Relaxed structures: amorphous Hf69Ti31 oxide

A learned potential made each cell by melting and quenching, and DFT then relaxed it at 0 K.

A cell of the glass, with its volume free (Hf23O66Ti10), relaxed in r2SCAN+rVV10:
99
Lattice="10.6336 0 0 0 10.6336 0 0 0 10.6336" pbc="T T T"
Hf 6.224 4.796 0.003
O 7.474 9.028 0.105
O 2.183 2.565 0.327
O 1.925 9.691 0.344
O 2.96 7.311 0.419
O 10.565 0.915 0.518
O 5.402 6.683 0.471
O 4.915 0.116 0.565
Hf 2.856 0.67 0.774
O 8.025 5.749 0.844
Hf 8.746 7.64 0.94
Hf 5.682 8.745 1.045
Hf 6.434 1.533 1.126
O 7.198 3.371 1.093
O 0.074 7.082 1.096
O 8.315 0.944 1.388
O 10.166 3.455 1.524
Ti 0.75 9.032 1.53
O 4.743 4.607 1.612
Ti 3.776 6.249 1.775
O 2.01 5.387 1.862
O 9.538 8.97 2.294
Ti 9.963 1.456 2.357
O 7.188 7.823 2.401
Hf 8.346 4.391 2.491
O 6.476 10.295 2.55
O 0.907 0.25 2.575
O 4.645 7.809 2.551
O 5.278 2.163 2.7
O 3.403 0.334 2.776
O 1.882 8.378 2.76
O 2.764 3.087 3.246
Hf 0.965 4.349 3.23
Ti 4.451 3.746 3.288
O 8.401 2.664 3.515
O 6.82 5.183 3.523
Hf 8.084 9.354 3.599
O 0.368 2.458 3.653
O 9.788 5.286 3.685
O 4.073 5.724 3.711
O 9.288 0.398 3.8
Hf 5.052 0.272 3.912
Hf 5.937 6.896 3.957
Hf 1.953 1.234 4.1
Ti 1.644 8.51 4.555
O 0.146 7.623 4.68
O 7.903 7.676 4.842
O 5.375 9.044 4.762
O 6.342 1.521 4.925
Ti 8.206 1.495 4.977
O 1.628 4.85 5.097
O 4.457 3.846 5.222
O 3.817 1.185 5.25
O 1.759 10.19 5.321
O 2.955 7.553 5.379
O 7.902 10.184 5.495
Hf 9.484 6.402 5.559
Hf 3.442 5.561 5.876
O 5.407 6.46 5.94
O 1.395 2.071 5.952
Ti 5.086 2.33 6.241
Hf 4.545 8.431 6.544
O 8.725 2.109 6.563
O 9.941 4.811 6.605
O 6.444 3.641 6.811
Hf 0.937 3.778 6.912
Hf 7.98 8.793 6.904
O 9.898 7.942 6.995
O 7.873 6.576 7.067
Hf 2.285 0.785 7.315
O 3.829 10.076 7.365
O 6.032 1.185 7.506
O 3.774 2.39 7.478
O 2.655 4.602 7.483
Ti 6.74 5.298 7.572
O 6.147 8.966 7.66
O 3.638 7.078 7.759
O 1.003 10.173 8.133
Hf 7.555 2.371 8.192
O 8.835 9.883 8.308
O 1.347 2.406 8.479
Ti 0.044 8.736 8.516
O 5.546 5.783 8.829
Hf 5.157 10.567 8.944
O 7.54 4.286 8.985
O 1.081 7.369 9.026
O 9.233 1.968 9.271
Hf 3.288 3.259 9.281
O 3.384 0.909 9.379
O 0.402 4.609 9.54
Ti 4.105 6.945 9.511
O 6.933 0.921 9.768
O 4.77 8.716 9.786
O 3.222 5.191 9.949
O 5.163 3.067 10.041
Hf 8.876 0.087 10.188
Hf 0.187 2.767 10.245
O 10.004 8.976 10.356
Hf 1.324 6.074 10.511

A cell of the glass, with its volume free (Hf23O66Ti10), relaxed in r2SCAN+rVV10:
99
Lattice="10.526 0 0 0 10.526 0 0 0 10.526" pbc="T T T"
Hf 6.449 1.774 0.067
O 1.09 4.529 0.162
O 6.413 3.817 0.639
Hf 5.213 7.518 0.554
O 4.237 5.671 0.694
O 9.607 9.063 0.721
Hf 2.09 2.743 0.842
O 3.593 8.855 0.875
O 8.976 5.425 0.98
O 1.011 7.204 0.955
O 8.003 0.572 1.189
Ti 7.88 9.285 1.246
Hf 0.068 0.268 1.371
O 6.866 6.532 1.35
Hf 0.272 5.38 1.866
O 5.974 8.972 1.886
O 5.753 1.37 1.993
O 1.837 1.024 2.082
O 3.542 3.39 2.112
Hf 4.49 10.317 2.249
O 0.671 3.38 2.292
Hf 7.502 4.853 2.459
Ti 3.992 5.239 2.55
O 2.23 5.77 2.677
O 4.692 7.001 2.834
Hf 1.894 7.83 2.795
O 8.042 2.849 2.917
O 0.595 9.499 3.029
O 9.689 0.937 3.132
O 8.083 9.283 3.125
O 5.654 4.348 3.207
Hf 7.374 0.978 3.317
O 0.03 7.026 3.252
O 3.107 9.356 3.296
O 9.415 4.797 3.411
O 3.791 1.228 3.727
Hf 9.97 2.871 3.807
O 7.626 6.386 3.872
Hf 6.252 7.869 3.883
Ti 4.62 2.935 4.032
Hf 1.938 0.308 4.148
O 5.702 10.02 4.088
Ti 9.595 9.703 4.423
O 6.112 1.993 4.576
O 3.649 4.654 4.577
O 1.12 2.07 4.829
Hf 9.609 6.3 4.844
O 2.179 7.427 4.802
O 8.39 0.501 5.137
O 0.786 4.883 5.193
O 8.884 8.28 5.296
Ti 4.793 0.503 5.516
Ti 2.452 5.7 5.468
O 0.607 9.839 5.507
O 5.528 7.414 5.612
O 3.194 10.156 5.733
O 9.397 3.211 5.78
O 4.159 2.359 5.901
O 8.441 6.003 6.544
O 0.26 7.162 6.517
Hf 0.83 3.08 6.572
Hf 1.8 8.488 6.771
O 5.778 0.183 7.006
O 3.179 6.907 6.967
Hf 8.211 1.218 7.06
O 2.428 4.416 7.07
O 7.221 2.901 7.242
Hf 9.034 7.971 7.406
Hf 8.558 4.308 7.468
Hf 5.175 6.87 7.515
O 10.132 1.557 7.6
O 8.3 9.802 7.593
Hf 3.957 3.067 7.748
O 2.121 2.013 7.771
O 4.982 4.85 7.831
O 6.991 7.79 7.783
O 0.017 4.343 8.05
O 0.203 9.199 8.189
O 2.623 9.849 8.197
Hf 6.499 9.642 8.632
Hf 1.017 0.62 8.783
Hf 1.647 5.19 8.906
O 1.658 7.159 8.971
O 4.719 8.412 8.996
O 7.498 0.946 9.107
O 7.902 4.823 9.229
O 5.251 2.666 9.251
O 9.392 7.163 9.322
O 3.211 3.977 9.587
O 5.934 6.252 9.568
Ti 3.454 9.929 9.827
Ti 5.181 4.539 9.935
Ti 0.444 8.13 9.999
O 5.279 0.069 10.211
O 2.921 1.153 10.151
Ti 7.916 6.311 10.195
O 7.153 8.427 10.272
O 0.338 1.652 10.447
O 1.333 9.749 10.449
